Relaxed crystal structures

MgZr2Te3 (R-3m), relaxed in r2SCAN:
{"group": "R-3m", "cell": {"a": 3.876, "c": 34.501}, "sites": [["Te", "3a", 0, 0, 0], ["Te", "6c", 0, 0, 0.1125], ["Zr", "6c", 0, 0, 0.2765], ["Mg", "3b", 0, 0, 0.5]]}

MgZr2Te3 (R3m), relaxed in r2SCAN:
{"group": "R3m", "cell": {"a": 3.931, "c": 33.457}, "sites": [["Te", "3a", 0, 0, 0], ["Te", "3a", 0, 0, 0.1128], ["Te", "3a", 0, 0, 0.888], ["Zr", "3a", 0, 0, 0.7219], ["Zr", "3a", 0, 0, 0.6106], ["Mg", "3a", 0, 0, 0.501]]}

LiTa2AsTe2 (P63/mmc), relaxed in r2SCAN:
{"group": "P6_3/mmc", "cell": {"a": 3.619, "c": 21.997}, "sites": [["Li", "2a", 0, 0, 0], ["Te", "4f", "1/3", "2/3", 0.0921], ["Ta", "4f", "1/3", "2/3", 0.6767], ["As", "2c", "1/3", "2/3", 0.25]]}

Be5PtTe6 (P42/mmc), relaxed in r2SCAN:
{"group": "P4_2/mmc", "cell": {"a": 3.997, "c": 34.91}, "sites": [["Pt", "2a", 0, 0, 0], ["Te", "4i", 0, 0.5, 0.0486], ["Te", "4i", 0, 0.5, 0.3716], ["Te", "4i", 0, 0.5, 0.2095], ["Be", "4h", 0.5, 0.5, 0.0879], ["Be", "4g", 0, 0, 0.1689], ["Be", "2f", 0.5, 0.5, 0.25]]}

Be5PdTe6 (P42/mmc), relaxed in r2SCAN:
{"group": "P4_2/mmc", "cell": {"a": 4, "c": 34.964}, "sites": [["Pd", "2a", 0, 0, 0], ["Te", "4i", 0, 0.5, 0.0489], ["Te", "4i", 0, 0.5, 0.3714], ["Te", "4i", 0, 0.5, 0.2095], ["Be", "4h", 0.5, 0.5, 0.0882], ["Be", "4g", 0, 0, 0.1691], ["Be", "2f", 0.5, 0.5, 0.25]]}

IrAl5As4Te2 (P42/mmc), relaxed in r2SCAN:
{"group": "P4_2/mmc", "cell": {"a": 4.038, "c": 35.801}, "sites": [["Ir", "2a", 0, 0, 0], ["Te", "4i", 0, 0.5, 0.0457], ["As", "4i", 0, 0.5, 0.3684], ["As", "4i", 0, 0.5, 0.2106], ["Al", "4h", 0.5, 0.5, 0.0924], ["Al", "4g", 0, 0, 0.1712], ["Al", "2f", 0.5, 0.5, 0.25]]}

Be5PtTe6 (P-4m2), relaxed in r2SCAN:
{"group": "P-4m2", "cell": {"a": 3.993, "c": 35.026}, "sites": [["Te", "1a", 0, 0, 0], ["Pt", "2g", 0, 0.5, 0.0478], ["Te", "2e", 0, 0, 0.0967], ["Be", "2g", 0, 0.5, 0.8639], ["Te", "2f", 0.5, 0.5, 0.1764], ["Be", "2g", 0, 0.5, 0.2169], ["Te", "2e", 0, 0, 0.2574], ["Be", "2g", 0, 0.5, 0.7022], ["Te", "2f", 0.5, 0.5, 0.3382], ["Be", "2g", 0, 0.5, 0.3787], ["Te", "2e", 0, 0, 0.4191], ["Be", "2g", 0, 0.5, 0.5404], ["Te", "1c", 0.5, 0.5, 0.5]]}

Be5NiTe6 (P42/mmc), relaxed in r2SCAN:
{"group": "P4_2/mmc", "cell": {"a": 3.96, "c": 34.816}, "sites": [["Ni", "2a", 0, 0, 0], ["Te", "4i", 0, 0.5, 0.0462], ["Te", "4i", 0, 0.5, 0.3728], ["Te", "4i", 0, 0.5, 0.2091], ["Be", "4h", 0.5, 0.5, 0.0865], ["Be", "4g", 0, 0, 0.1682], ["Be", "2f", 0.5, 0.5, 0.25]]}

Be2CrTe3 (P42/mmc), relaxed in r2SCAN:
{"group": "P4_2/mmc", "cell": {"a": 4.019, "c": 18.683}, "sites": [["Cr", "2c", 0, 0.5, 0], ["Te", "4g", 0, 0, 0.0996], ["Be", "4i", 0, 0.5, 0.3253], ["Te", "2f", 0.5, 0.5, 0.25]]}

Be2CrTe3 (P2/m), relaxed in r2SCAN:
{"group": "P2/m", "cell": {"a": 4.01, "b": 4.011, "c": 18.591, "beta": 93.32}, "sites": [["Cr", "1b", 0, 0.5, 0], ["Cr", "1g", 0.5, 0, 0.5], ["Te", "2m", 0.8879, 0, 0.0961], ["Be", "2m", 0.4069, 0, 0.1722], ["Te", "2n", 0.4332, 0.5, 0.2481], ["Be", "2n", 0.9533, 0.5, 0.324], ["Te", "2m", 0.9733, 0, 0.3998]]}

Be5PtTe6 (P42/mmc), relaxed in r2SCAN:
{"group": "P4_2/mmc", "cell": {"a": 3.991, "c": 105.169}, "sites": [["Pt", "2a", 0, 0, 0], ["Te", "4i", 0, 0.5, 0.0161], ["Pt", "4h", 0.5, 0.5, 0.032], ["Te", "4i", 0, 0.5, 0.0483], ["Be", "4g", 0, 0, 0.0614], ["Te", "4i", 0, 0.5, 0.4251], ["Be", "4h", 0.5, 0.5, 0.0883], ["Te", "4i", 0, 0.5, 0.1018], ["Be", "4g", 0, 0, 0.1153], ["Te", "4i", 0, 0.5, 0.3713], ["Be", "4h", 0.5, 0.5, 0.1422], ["Te", "4i", 0, 0.5, 0.1557], ["Be", "4g", 0, 0, 0.1692], ["Te", "4i", 0, 0.5, 0.3174], ["Be", "4h", 0.5, 0.5, 0.1961], ["Te", "4i", 0, 0.5, 0.2096], ["Be", "4g", 0, 0, 0.2231], ["Te", "4i", 0, 0.5, 0.2635], ["Be", "2f", 0.5, 0.5, 0.25]]}
